Relaxed structures from a DFT study of these cases:
- HfCl4 adsorbed on a full inhibitor layer of acetic acid (bound by AcOH → C2H3O2* + ½ H2; 7.4 per nm²) on bare W(110)
- the reaction HfCl4 → HfCl3* + Cl* at a full inhibitor layer of acetic acid (bound by AcOH → C2H3O2* + ½ H2; 7.4 per nm²) on bare W(110)
- the reaction [C2H3O2]* + HfCl4 → Cl* + [C2H3O2]HfCl3* at a full inhibitor layer of acetic acid (bound by AcOH → C2H3O2* + ½ H2; 7.4 per nm²) on bare W(110)
- HfCl4 adsorbed on a full inhibitor layer of acetic acid (bound by AcOH → C2H3O2* + ½ H2; 7.4 per nm²), less one molecule per cell, on bare W(110)
- the reaction [C2H3O2]* + HfCl4 → Cl* + [C2H3O2]HfCl3* at a full inhibitor layer of acetic acid (bound by AcOH → C2H3O2* + ½ H2; 7.4 per nm²), less one molecule per cell, on bare W(110)
- the reaction HfCl4 → HfCl3* + Cl* at a full inhibitor layer of acetic acid (bound by AcOH → C2H3O2* + ½ H2; 7.4 per nm²), less one molecule per cell, on bare W(110)

They can include metastable forms and reference structures, such as a clean host or a free molecule. Learned potentials proposed many of the starting structures, and made any amorphous part.

A slab (C22H33O22W84), relaxed in r2SCAN+rVV10 with the first 42 atoms held:
161
Lattice="12.9382 0 0 -5.9863 11.47 0 0 0 25" pbc="T T F"
W 3.862 0.273 6
W 11.586 0.819 6
W 6.373 1.365 6
W 1.159 1.912 6
W 8.883 2.458 6
W 3.669 3.004 6
W -1.545 3.55 6
W 6.179 4.096 6
W 0.965 4.643 6
W 8.69 5.189 6
W 3.476 5.735 6
W -1.738 6.281 6
W 5.986 6.827 6
W 0.772 7.374 6
W 8.497 7.92 6
W 3.283 8.466 6
W -1.931 9.012 6
W 5.793 9.558 6
W 0.579 10.104 6
W -4.635 10.651 6
W 3.09 11.197 6
W 0 0 8.235
W 7.724 0.546 8.235
W 2.51 1.092 8.235
W 10.235 1.639 8.235
W 5.021 2.185 8.235
W -0.193 2.731 8.235
W 7.531 3.277 8.235
W 2.317 3.823 8.235
W 10.042 4.37 8.235
W 4.828 4.916 8.235
W -0.386 5.462 8.235
W 7.338 6.008 8.235
W 2.124 6.554 8.235
W -3.09 7.101 8.235
W 4.635 7.647 8.235
W -0.579 8.193 8.235
W 7.145 8.739 8.235
W 1.931 9.285 8.235
W -3.283 9.832 8.235
W 4.441 10.378 8.235
W -0.772 10.924 8.235
W 3.281 8.483 10.448
W 3.098 11.215 10.44
W 3.863 0.266 10.466
W 11.591 0.815 10.466
W 6.374 1.367 10.479
W 1.16 1.915 10.463
W 8.883 2.462 10.463
W 3.674 3.008 10.462
W -1.552 3.554 10.463
W 6.174 4.092 10.467
W 0.96 4.627 10.457
W 8.68 5.195 10.466
W 3.476 5.735 10.47
W -1.732 6.281 10.47
W 5.972 6.829 10.477
W 0.764 7.352 10.461
W 8.499 7.918 10.465
W -1.926 9.004 10.455
W 5.798 9.565 10.483
W 0.583 10.105 10.464
W -4.626 10.647 10.463
W 1.963 9.268 12.548
W 2.142 6.544 12.589
W -0.007 0.026 12.672
W 7.74 0.528 12.679
W 2.536 1.063 12.669
W 10.207 1.658 12.664
W 5.018 2.183 12.681
W -0.186 2.741 12.669
W 7.504 3.276 12.681
W 2.303 3.813 12.673
W 10.04 4.364 12.665
W -0.391 5.47 12.696
W 7.334 5.987 12.663
W -3.106 7.11 12.674
W 4.634 7.675 12.685
W -0.561 8.183 12.699
W 7.15 8.768 12.683
W -3.286 9.81 12.685
W 4.428 10.4 12.691
W -0.74 10.89 12.67
W 4.773 4.946 12.772
H 2.732 6.826 14.64
O 7.555 0.195 14.72
O 2.532 0.797 14.727
O 10.208 1.917 14.721
O 5.236 2.299 14.734
O 0.009 2.846 14.746
O 7.295 3.13 14.735
O 2.106 3.573 14.709
O 9.977 4.125 14.732
O 4.67 5.032 14.724
O 7.581 6.037 14.74
O -3.317 6.928 14.718
O 4.895 7.808 14.699
O -0.614 7.951 14.744
O -3.256 10.053 14.735
O 4.659 10.645 14.729
O -0.527 10.931 14.726
O 6.723 11.458 14.715
O -0.387 5.742 14.761
O 6.934 8.664 14.766
C 10.049 3.012 15.337
C 1.077 3.187 15.341
C 8.616 6.456 15.336
C 5.66 11.136 15.338
C -3.327 11.163 15.34
C 0.56 11.185 15.338
C 6.257 2.726 15.352
C -0.556 6.85 15.374
C 5.902 8.209 15.359
C 2.744 6.278 15.61
H 1.835 5.7 15.739
C 3.932 5.376 15.78
H 2.751 7.069 16.371
C 6.27 2.742 16.839
C 9.945 2.997 16.824
C 1.13 3.161 16.83
C 8.683 6.42 16.824
C 5.811 8.131 16.836
H 1 9.775 16.832
C 0.694 10.833 16.766
C -3.273 11.175 16.829
C 5.608 11.36 16.804
O 4.224 4.967 16.887
C -0.646 6.873 16.853
H 11.751 0.954 16.982
H 9.171 3.691 17.143
H 9.596 5.909 17.126
H 5.635 7.091 17.123
H 3.22 0.605 17.176
H 9.726 1.995 17.183
H 0.778 2.195 17.194
H 7.154 2.221 17.204
H 5.366 2.289 17.235
H 2.14 3.364 17.179
H 6.299 3.78 17.171
H 0.461 3.93 17.223
H -0.898 5.887 17.238
H 7.809 5.933 17.247
H 8.751 7.444 17.197
H -1.394 7.605 17.154
H 4.934 8.695 17.189
H -2.773 10.281 17.194
H 4.671 11.012 17.238
H -4.294 11.191 17.218
H 1.494 11.393 17.243
H 10.895 3.33 17.254
H 0.315 7.207 17.28
H 6.713 8.503 17.313
H 6.434 10.832 17.283
H -0.253 10.947 17.289
O 1.948 8.228 17.811
O 3.508 9.731 18.378
C 2.6 8.913 18.652
C 2.211 8.764 20.12
H 1.674 7.834 20.299
H 1.554 9.597 20.386
H 3.089 8.829 20.761

A slab (C20Cl4H30HfO20W84), relaxed in r2SCAN+rVV10 with the first 42 atoms held:
159
Lattice="12.9382 0 0 -5.9863 11.47 0 0 0 30" pbc="T T F"
W 3.862 0.273 6
W 11.586 0.819 6
W 6.373 1.365 6
W 1.159 1.912 6
W 8.883 2.458 6
W 3.669 3.004 6
W -1.545 3.55 6
W 6.179 4.096 6
W 0.965 4.643 6
W 8.69 5.189 6
W 3.476 5.735 6
W -1.738 6.281 6
W 5.986 6.827 6
W 0.772 7.374 6
W 8.497 7.92 6
W 3.283 8.466 6
W -1.931 9.012 6
W 5.793 9.558 6
W 0.579 10.104 6
W -4.635 10.651 6
W 3.09 11.197 6
W 0 0 8.235
W 7.724 0.546 8.235
W 2.51 1.092 8.235
W 10.235 1.639 8.235
W 5.021 2.185 8.235
W -0.193 2.731 8.235
W 7.531 3.277 8.235
W 2.317 3.823 8.235
W 10.042 4.37 8.235
W 4.828 4.916 8.235
W -0.386 5.462 8.235
W 7.338 6.008 8.235
W 2.124 6.554 8.235
W -3.09 7.101 8.235
W 4.635 7.647 8.235
W -0.579 8.193 8.235
W 7.145 8.739 8.235
W 1.931 9.285 8.235
W -3.283 9.832 8.235
W 4.441 10.378 8.235
W -0.772 10.924 8.235
W 5.973 6.812 10.449
W 3.858 0.273 10.469
W 11.592 0.817 10.47
W 6.375 1.364 10.484
W 1.155 1.918 10.472
W 8.888 2.456 10.466
W 3.67 3.004 10.459
W -1.552 3.548 10.467
W 6.18 4.088 10.466
W 0.966 4.639 10.467
W 8.683 5.189 10.463
W 3.476 5.734 10.466
W -1.736 6.283 10.464
W 0.771 7.37 10.479
W 8.495 7.922 10.458
W 3.278 8.465 10.463
W -1.928 9.014 10.454
W 5.799 9.562 10.463
W 0.578 10.108 10.465
W -4.62 10.671 10.455
W 3.093 11.194 10.458
W 7.154 8.749 12.535
W 7.735 0.534 12.686
W 2.528 1.078 12.68
W 10.22 1.647 12.677
W 5.013 2.199 12.687
W -0.18 2.724 12.681
W 7.511 3.293 12.672
W 2.315 3.837 12.686
W 10.035 4.359 12.673
W 4.81 4.935 12.675
W -0.414 5.467 12.667
W 7.344 6.013 12.657
W 2.116 6.551 12.672
W -3.109 7.114 12.658
W 4.677 7.653 12.659
W -0.591 8.19 12.683
W 1.957 9.268 12.665
W -3.293 9.83 12.687
W 4.449 10.367 12.682
W -0.756 10.9 12.664
W 6.944 11.469 12.682
O 10.239 1.898 14.75
O 7.297 3.226 14.742
O 2.107 3.708 14.748
O 4.883 5.225 14.739
O -0.468 5.68 14.737
O -3.3 7.009 14.738
O 1.971 9.033 14.734
O -0.552 10.966 14.727
O 7.5 0.336 14.77
O 2.518 0.822 14.756
O 5.232 2.387 14.768
O 0.046 2.854 14.761
O 9.99 4.115 14.755
O 7.529 6.299 14.755
O 2.143 6.811 14.763
O 4.793 7.457 14.757
O -0.662 7.901 14.765
O -3.291 10.068 14.762
O 4.625 10.5 14.75
O 6.723 11.257 14.777
C 4.883 6.337 15.343
C 8.569 6.722 15.344
C -0.646 6.776 15.346
C 2.103 7.936 15.347
C 0.5 11.311 15.343
C 6.248 2.864 15.353
C 10.096 3.004 15.351
C 1.088 3.268 15.353
C 5.655 10.899 15.362
C -3.356 11.183 15.358
C 6.247 3.005 16.842
C 10.075 2.986 16.846
C 1.111 3.238 16.848
C 5.019 6.303 16.83
C -0.852 6.702 16.826
C 8.501 6.955 16.822
C 2.232 7.996 16.836
C 0.501 11.105 16.825
C 5.628 10.907 16.859
C -3.321 11.187 16.853
H -1.656 5.993 17.027
H 7.641 7.59 17.045
H 0.139 10.097 17.027
H 6.636 3.986 17.108
H 6.001 5.907 17.078
H 3.061 8.661 17.087
H 12.1 0.336 17.238
H 3.048 0.668 17.219
H 9.624 2.06 17.201
H 0.793 2.255 17.2
H 5.245 2.875 17.247
H 11.105 3.025 17.21
H 2.109 3.464 17.217
H 9.535 3.848 17.232
H 0.406 3.978 17.234
H 4.274 5.623 17.249
H -3.53 7.437 17.174
H -1.104 7.679 17.234
H 6.178 10.04 17.236
H -2.711 10.36 17.212
H 4.602 10.852 17.216
H -4.339 11.054 17.23
H 1.496 11.244 17.242
H 5.784 0.325 17.293
H 6.923 2.269 17.28
H 0.05 6.324 17.311
H 2.397 7.009 17.258
H 4.915 7.299 17.253
H 1.331 8.427 17.27
H 8.354 6.011 17.353
Cl 2.692 5.371 19.782
Cl 4.636 8.642 19.868
Cl 6.489 5.325 20.01
Hf 4.561 6.453 20.618
Cl 4.421 6.477 22.917

A slab (C20Cl4H30HfO20W84), relaxed in r2SCAN+rVV10 with the first 42 atoms held:
159
Lattice="12.9382 0 0 -5.9863 11.47 0 0 0 30" pbc="T T F"
W 3.862 0.273 6
W 11.586 0.819 6
W 6.373 1.365 6
W 1.159 1.912 6
W 8.883 2.458 6
W 3.669 3.004 6
W -1.545 3.55 6
W 6.179 4.096 6
W 0.965 4.643 6
W 8.69 5.189 6
W 3.476 5.735 6
W -1.738 6.281 6
W 5.986 6.827 6
W 0.772 7.374 6
W 8.497 7.92 6
W 3.283 8.466 6
W -1.931 9.012 6
W 5.793 9.558 6
W 0.579 10.104 6
W -4.635 10.651 6
W 3.09 11.197 6
W 0 0 8.235
W 7.724 0.546 8.235
W 2.51 1.092 8.235
W 10.235 1.639 8.235
W 5.021 2.185 8.235
W -0.193 2.731 8.235
W 7.531 3.277 8.235
W 2.317 3.823 8.235
W 10.042 4.37 8.235
W 4.828 4.916 8.235
W -0.386 5.462 8.235
W 7.338 6.008 8.235
W 2.124 6.554 8.235
W -3.09 7.101 8.235
W 4.635 7.647 8.235
W -0.579 8.193 8.235
W 7.145 8.739 8.235
W 1.931 9.285 8.235
W -3.283 9.832 8.235
W 4.441 10.378 8.235
W -0.772 10.924 8.235
W 3.858 0.273 10.469
W 11.592 0.817 10.47
W 6.375 1.365 10.484
W 1.156 1.919 10.473
W 8.888 2.457 10.467
W 3.671 3.005 10.459
W -1.552 3.548 10.467
W 6.18 4.088 10.467
W 0.967 4.638 10.467
W 8.683 5.19 10.463
W 3.478 5.735 10.467
W -1.736 6.283 10.464
W 5.973 6.812 10.451
W 0.771 7.369 10.478
W 8.494 7.923 10.458
W 3.278 8.464 10.462
W -1.929 9.015 10.454
W 5.799 9.562 10.463
W 0.577 10.109 10.464
W -4.62 10.671 10.455
W 3.093 11.194 10.458
W 7.154 8.749 12.536
W 7.736 0.535 12.686
W 2.528 1.079 12.679
W 10.219 1.646 12.678
W 5.013 2.199 12.687
W -0.18 2.723 12.68
W 7.511 3.293 12.674
W 2.316 3.837 12.687
W 10.036 4.359 12.673
W 4.811 4.936 12.68
W -0.415 5.467 12.667
W 7.345 6.012 12.658
W 2.116 6.55 12.67
W -3.109 7.114 12.656
W 4.677 7.653 12.663
W -0.591 8.191 12.682
W 1.957 9.269 12.66
W -3.293 9.83 12.687
W 4.45 10.367 12.683
W -0.756 10.901 12.663
W 6.944 11.469 12.682
O 7.298 3.223 14.744
O 2.108 3.705 14.748
O 4.885 5.226 14.748
O -0.468 5.682 14.738
O -3.295 7.007 14.735
O 1.969 9.035 14.726
O -0.551 10.965 14.725
O 7.501 0.335 14.77
O 2.516 0.822 14.753
O 10.242 1.897 14.751
O 5.233 2.382 14.767
O 0.047 2.85 14.761
O 9.993 4.114 14.754
O 7.534 6.297 14.757
O 2.141 6.812 14.76
O 4.792 7.456 14.764
O -0.659 7.903 14.762
O -3.29 10.068 14.764
O 4.625 10.497 14.752
O 6.724 11.251 14.776
C 8.576 6.715 15.343
C -0.643 6.779 15.345
C 2.103 7.939 15.338
C 0.502 11.305 15.343
C 6.25 2.855 15.353
C 10.104 3.003 15.351
C 1.09 3.261 15.353
C 4.882 6.337 15.354
C 5.657 10.892 15.363
C -3.355 11.184 15.357
C 6.253 2.982 16.844
C 10.094 2.998 16.846
C 1.115 3.231 16.847
C 5.007 6.307 16.844
C -0.84 6.713 16.827
C 8.521 6.928 16.825
C 2.241 8.011 16.824
C 0.506 11.085 16.822
C 5.636 10.904 16.86
C -3.318 11.201 16.852
H -1.643 6.004 17.037
H 0.119 10.085 17.019
H 6.605 3.977 17.113
H 5.987 5.91 17.1
H 7.642 7.526 17.07
H 3.074 8.675 17.06
H 12.007 0.387 17.226
H 3.207 0.613 17.198
H 9.796 2.019 17.22
H 0.701 2.288 17.207
H 11.105 3.216 17.203
H 2.132 3.361 17.211
H 9.425 3.77 17.221
H 0.493 4.043 17.231
H 2.411 7.024 17.247
H -3.522 7.434 17.171
H -1.087 7.691 17.233
H 6.288 10.112 17.241
H -2.855 10.292 17.231
H 4.625 10.742 17.227
H 1.506 11.196 17.236
H -4.342 11.263 17.229
H 5.81 0.316 17.304
H 6.961 2.267 17.268
H 5.26 2.812 17.254
H 4.259 5.633 17.266
H 8.42 5.969 17.34
H 0.064 6.335 17.308
H 4.903 7.301 17.27
H 1.342 8.45 17.256
Cl 1.961 5.538 19.742
Cl 4.018 8.733 19.945
Cl 0.22 8.908 19.958
Hf 2.068 7.681 20.616
Cl 2.069 7.53 22.914

A slab (C20Cl4H30HfO20W84), relaxed in r2SCAN+rVV10 with the first 42 atoms held:
159
Lattice="12.9382 0 0 -5.9863 11.47 0 0 0 30" pbc="T T F"
W 3.862 0.273 6
W 11.586 0.819 6
W 6.373 1.365 6
W 1.159 1.912 6
W 8.883 2.458 6
W 3.669 3.004 6
W -1.545 3.55 6
W 6.179 4.096 6
W 0.965 4.643 6
W 8.69 5.189 6
W 3.476 5.735 6
W -1.738 6.281 6
W 5.986 6.827 6
W 0.772 7.374 6
W 8.497 7.92 6
W 3.283 8.466 6
W -1.931 9.012 6
W 5.793 9.558 6
W 0.579 10.104 6
W -4.635 10.651 6
W 3.09 11.197 6
W 0 0 8.235
W 7.724 0.546 8.235
W 2.51 1.092 8.235
W 10.235 1.639 8.235
W 5.021 2.185 8.235
W -0.193 2.731 8.235
W 7.531 3.277 8.235
W 2.317 3.823 8.235
W 10.042 4.37 8.235
W 4.828 4.916 8.235
W -0.386 5.462 8.235
W 7.338 6.008 8.235
W 2.124 6.554 8.235
W -3.09 7.101 8.235
W 4.635 7.647 8.235
W -0.579 8.193 8.235
W 7.145 8.739 8.235
W 1.931 9.285 8.235
W -3.283 9.832 8.235
W 4.441 10.378 8.235
W -0.772 10.924 8.235
W 3.866 0.28 10.446
W 3.681 3.004 10.435
W 3.483 5.74 10.447
W 8.496 7.916 10.45
W -1.932 9.01 10.442
W 11.578 0.827 10.478
W 6.392 1.359 10.471
W 1.15 1.929 10.467
W 8.897 2.451 10.48
W -1.533 3.569 10.489
W 6.193 4.082 10.457
W 0.962 4.647 10.477
W 8.683 5.194 10.457
W -1.737 6.282 10.488
W 5.972 6.828 10.455
W 0.763 7.36 10.479
W 3.282 8.465 10.482
W 5.791 9.561 10.491
W 0.582 10.1 10.467
W -4.631 10.657 10.468
W 3.084 11.189 10.471
W 0.01 0.06 12.638
W 2.59 1.095 12.646
W 2.39 3.812 12.618
W 9.995 4.375 12.638
W 4.825 4.918 12.636
W 7.319 6.016 12.647
W 2.108 6.537 12.631
W -0.633 8.215 12.632
W -3.237 9.839 12.621
W -0.726 10.935 12.641
W 7.768 0.499 12.697
W 10.178 1.644 12.679
W 5.041 2.179 12.66
W -0.187 2.767 12.683
W 7.512 3.26 12.689
W -3.176 7.13 12.667
W 4.67 7.624 12.729
W 7.069 8.754 12.662
W 1.96 9.232 12.703
W 4.409 10.375 12.705
W -0.476 5.54 12.843
O 7.216 10.143 14.202
O 0.095 3.987 14.468
O 2.665 0.817 14.701
Cl -0.18 1.336 14.677
O 5.198 2.345 14.707
O 2.29 3.786 14.723
O 9.952 4.224 14.702
O 4.816 5.052 14.711
O 7.442 6.068 14.727
O 1.961 6.606 14.686
O -0.846 8.313 14.701
C 6.166 9.409 14.709
O -3.152 10.066 14.699
O 4.982 10.166 14.732
O -0.483 11.057 14.676
O 7.254 3.182 14.765
O -3.486 7.002 14.754
O 4.509 7.246 14.769
O 1.844 8.822 14.794
O -0.841 6.116 14.918
O 7.637 0.124 14.955
O 10.048 2.036 15
C 1.151 3.914 15.216
C 6.171 2.852 15.341
C 4.648 6.129 15.348
C 8.464 6.478 15.349
C 1.823 7.684 15.348
C -3.258 11.174 15.304
C -1.02 7.27 15.393
C 0.511 11.184 15.43
C 10.123 3.249 15.461
Hf 9.81 0.051 15.87
C 6.586 8.832 16.028
H 7.672 8.763 15.998
H 6.159 7.862 16.228
C 0.968 3.902 16.689
C 6.007 3.047 16.808
C 4.612 6.075 16.84
C 8.465 6.337 16.839
C -1.479 7.465 16.806
C 1.59 7.495 16.809
H -2.445 7.96 16.76
H 6.303 9.515 16.831
C -3.366 11.191 16.791
C 10.483 3.547 16.871
H -1.91 4.487 16.857
H 0.935 6.638 16.944
H -0.482 10.048 16.853
C 0.277 10.827 16.856
H 0.577 2.919 16.973
H 4.973 3.312 17.013
H 0.229 4.643 16.983
H -4.424 11.312 17.048
H 3.161 0.577 17.196
H 6.698 3.803 17.172
H 1.917 4.068 17.193
H 3.798 5.419 17.154
H 5.534 5.631 17.209
H 7.571 5.809 17.155
H 9.341 5.785 17.16
H -2.999 10.262 17.224
Cl 11.753 0.458 17.343
H 6.258 2.128 17.334
H 11.069 2.748 17.314
H -1.565 6.522 17.339
H 4.489 7.067 17.265
H 2.529 7.266 17.299
H 8.487 7.311 17.326
H -0.803 8.117 17.35
H 1.191 8.382 17.28
Cl 3.543 9.642 17.345
H 5.849 0.217 17.384
H 1.18 10.524 17.373
H 9.576 3.646 17.467
Cl 8.606 1.259 17.639

A slab (C20Cl4H30HfO20W84), relaxed in r2SCAN+rVV10 with the first 42 atoms held:
159
Lattice="12.9382 0 0 -5.9863 11.47 0 0 0 30" pbc="T T F"
W 3.862 0.273 6
W 11.586 0.819 6
W 6.373 1.365 6
W 1.159 1.912 6
W 8.883 2.458 6
W 3.669 3.004 6
W -1.545 3.55 6
W 6.179 4.096 6
W 0.965 4.643 6
W 8.69 5.189 6
W 3.476 5.735 6
W -1.738 6.281 6
W 5.986 6.827 6
W 0.772 7.374 6
W 8.497 7.92 6
W 3.283 8.466 6
W -1.931 9.012 6
W 5.793 9.558 6
W 0.579 10.104 6
W -4.635 10.651 6
W 3.09 11.197 6
W 0 0 8.235
W 7.724 0.546 8.235
W 2.51 1.092 8.235
W 10.235 1.639 8.235
W 5.021 2.185 8.235
W -0.193 2.731 8.235
W 7.531 3.277 8.235
W 2.317 3.823 8.235
W 10.042 4.37 8.235
W 4.828 4.916 8.235
W -0.386 5.462 8.235
W 7.338 6.008 8.235
W 2.124 6.554 8.235
W -3.09 7.101 8.235
W 4.635 7.647 8.235
W -0.579 8.193 8.235
W 7.145 8.739 8.235
W 1.931 9.285 8.235
W -3.283 9.832 8.235
W 4.441 10.378 8.235
W -0.772 10.924 8.235
W 3.677 2.997 10.436
W 3.478 5.725 10.438
W 5.976 6.831 10.449
W -1.936 9.014 10.45
W 3.863 0.27 10.458
W 11.577 0.826 10.48
W 6.397 1.354 10.483
W 1.155 1.926 10.461
W 8.895 2.446 10.486
W -1.549 3.557 10.464
W 6.191 4.075 10.456
W 0.962 4.641 10.452
W 8.681 5.191 10.456
W -1.741 6.286 10.465
W 0.765 7.369 10.467
W 8.493 7.926 10.455
W 3.276 8.47 10.476
W 5.786 9.575 10.483
W 0.59 10.101 10.47
W -4.632 10.657 10.464
W 3.096 11.192 10.497
W 10.011 4.376 12.631
W 4.813 4.899 12.63
W 7.313 6.008 12.628
W 2.1 6.512 12.627
W 4.631 7.605 12.64
W 7.089 8.805 12.647
W -0.715 10.897 12.641
W 0.01 0.071 12.68
W 7.782 0.497 12.728
W 2.581 1.09 12.657
W 10.236 1.638 12.727
W 5.054 2.165 12.659
W -0.174 2.79 12.662
W 7.519 3.272 12.705
W 2.348 3.824 12.65
W -0.446 5.503 12.681
W -3.164 7.146 12.671
W -0.627 8.198 12.661
W 1.963 9.228 12.702
W -3.302 9.839 12.687
W 4.484 10.356 12.764
O 2.776 0.866 14.717
O 5.203 2.317 14.701
O 0.087 3.127 14.717
O 2.227 3.714 14.703
O 10.009 4.273 14.706
O 4.813 5.088 14.691
O 7.436 6.14 14.694
O 2.049 6.634 14.665
O -3.464 7.026 14.743
O 4.616 7.298 14.728
O -0.793 8 14.72
O 6.784 8.866 14.697
O -3.234 10.109 14.737
O -0.5 10.977 14.688
O 7.213 3.252 14.776
O -0.584 5.79 14.768
O 1.878 8.845 14.787
O 10.38 2.108 14.944
O 7.584 0.185 14.96
Cl 0.02 0.341 14.99
O 4.848 9.988 14.98
C 6.138 2.891 15.341
C 1.173 3.378 15.32
C 4.691 6.18 15.316
C 8.442 6.576 15.324
C -0.825 6.896 15.34
C 1.905 7.705 15.335
C -3.225 11.229 15.335
C 10.377 3.324 15.426
C 5.896 9.34 15.442
C 0.455 11.263 15.446
Hf 9.749 0.259 15.878
H -1.242 4.371 16.594
C 5.881 3.138 16.788
C 1.243 3.26 16.806
C 10.9 3.654 16.772
C 4.594 6.122 16.805
C 8.394 6.516 16.816
C -1.223 6.915 16.781
C 1.738 7.514 16.804
C -3.287 11.242 16.827
H 4.857 3.49 16.882
H -2.194 6.443 16.853
C 6.101 9.1 16.895
C 0.157 11.144 16.9
H 1.485 6.474 16.988
H 6.427 8.072 17
H 5.183 0.156 17.06
H 0.626 2.43 17.148
H 2.281 3.122 17.104
H 3.737 5.503 17.074
H -1.3 7.941 17.134
H 0.027 10.084 17.127
H -4.342 11.245 17.118
H 3.147 0.682 17.222
H 6.595 3.846 17.197
H 5.477 5.64 17.216
H 8.963 5.649 17.155
H 7.372 6.374 17.15
H 4.485 7.111 17.233
H 0.99 8.186 17.209
H 6.915 9.742 17.232
H -2.809 10.357 17.243
Cl 8.583 1.845 17.329
H 11.262 2.786 17.304
H 0.867 4.175 17.271
H 8.817 7.414 17.262
H 2.66 7.753 17.317
H 5.981 2.213 17.351
H 10.121 4.128 17.364
H -0.54 6.349 17.408
H 6.903 0.092 17.544
H 5.227 9.304 17.499
Cl 2.983 10.122 17.495
Cl 11.496 0.548 17.608

A slab (C20H30O20W84), relaxed in r2SCAN+rVV10 with the first 42 atoms held:
154
Lattice="12.9382 0 0 -5.9863 11.47 0 0 0 25" pbc="T T F"
W 3.862 0.273 6
W 11.586 0.819 6
W 6.373 1.365 6
W 1.159 1.912 6
W 8.883 2.458 6
W 3.669 3.004 6
W -1.545 3.55 6
W 6.179 4.096 6
W 0.965 4.643 6
W 8.69 5.189 6
W 3.476 5.735 6
W -1.738 6.281 6
W 5.986 6.827 6
W 0.772 7.374 6
W 8.497 7.92 6
W 3.283 8.466 6
W -1.931 9.012 6
W 5.793 9.558 6
W 0.579 10.104 6
W -4.635 10.651 6
W 3.09 11.197 6
W 0 0 8.235
W 7.724 0.546 8.235
W 2.51 1.092 8.235
W 10.235 1.639 8.235
W 5.021 2.185 8.235
W -0.193 2.731 8.235
W 7.531 3.277 8.235
W 2.317 3.823 8.235
W 10.042 4.37 8.235
W 4.828 4.916 8.235
W -0.386 5.462 8.235
W 7.338 6.008 8.235
W 2.124 6.554 8.235
W -3.09 7.101 8.235
W 4.635 7.647 8.235
W -0.579 8.193 8.235
W 7.145 8.739 8.235
W 1.931 9.285 8.235
W -3.283 9.832 8.235
W 4.441 10.378 8.235
W -0.772 10.924 8.235
W 3.86 0.278 10.467
W 11.59 0.817 10.455
W 6.377 1.364 10.484
W 1.17 1.938 10.453
W 8.892 2.452 10.472
W 3.673 3.004 10.457
W -1.551 3.551 10.47
W 6.184 4.086 10.466
W 0.965 4.639 10.468
W 8.684 5.192 10.464
W 3.478 5.73 10.462
W -1.736 6.282 10.464
W 5.983 6.827 10.466
W 0.767 7.372 10.48
W 8.496 7.918 10.46
W 3.276 8.467 10.467
W -1.934 9.014 10.455
W 5.785 9.544 10.46
W 0.579 10.108 10.468
W -4.63 10.654 10.462
W 3.089 11.195 10.456
W 0.01 0.035 12.524
W 7.742 0.527 12.693
W 2.531 1.089 12.676
W 10.238 1.624 12.697
W 5.019 2.19 12.687
W -0.175 2.725 12.681
W 7.521 3.284 12.667
W 2.316 3.833 12.688
W 10.035 4.364 12.674
W 4.807 4.921 12.668
W -0.42 5.468 12.669
W 7.338 6.019 12.662
W 2.106 6.544 12.668
W -3.121 7.116 12.661
W 4.653 7.631 12.659
W -0.603 8.19 12.678
W 7.104 8.795 12.671
W 1.966 9.267 12.672
W -3.293 9.834 12.678
W 4.484 10.359 12.684
W -0.748 10.903 12.664
O 7.306 3.218 14.741
O 4.874 5.171 14.739
O -0.493 5.684 14.744
O -3.339 7.018 14.74
O 1.97 9.012 14.746
O -3.24 10.062 14.75
O -0.545 10.96 14.733
O 7.509 0.326 14.776
O 2.465 0.805 14.765
O 10.241 1.895 14.758
O 5.244 2.368 14.769
O 0.048 2.842 14.769
O 2.108 3.702 14.755
O 9.998 4.114 14.756
O 7.515 6.236 14.755
O 2.101 6.785 14.76
O 4.723 7.394 14.76
O -0.685 7.907 14.762
O 6.873 9.204 14.775
O 4.886 10.281 14.753
C 4.842 6.279 15.347
C 8.54 6.689 15.343
C -0.684 6.782 15.343
C 2.069 7.906 15.35
C 5.898 9.793 15.338
C 0.508 11.302 15.348
C 6.261 2.848 15.35
C 10.116 3.004 15.353
C 1.09 3.258 15.358
C -3.327 11.167 15.354
C 6.26 2.98 16.841
C 10.114 3.009 16.849
C 4.959 6.242 16.838
C -0.94 6.718 16.817
C 8.479 6.873 16.829
C 2.162 7.946 16.844
C 5.967 10.018 16.821
C 0.518 11.087 16.829
C -3.225 11.173 16.847
C 1.118 3.235 16.854
H -1.769 6.032 16.989
H 0.157 10.079 17.027
H 6.211 11.071 16.991
H 6.66 3.955 17.112
H 5.931 5.828 17.096
H 7.525 7.331 17.084
H 2.984 8.605 17.126
H 3.238 0.624 17.182
H 10.149 1.992 17.234
H 0.5 2.422 17.234
H 5.256 2.859 17.242
H 2.144 3.138 17.206
H 9.216 3.515 17.208
H 10.982 3.567 17.207
H 0.709 4.178 17.227
H 4.2 5.574 17.247
H -3.644 7.504 17.169
H -1.185 7.703 17.21
H -2.664 10.304 17.183
H 1.517 11.225 17.236
H 5.806 0.305 17.308
H 6.927 2.231 17.273
H 8.534 5.901 17.327
H -0.067 6.321 17.337
H 2.317 6.952 17.252
H 4.866 7.235 17.269
H 1.251 8.371 17.261
H 6.725 9.393 17.287
H 4.988 9.847 17.269
H -4.228 11.131 17.281
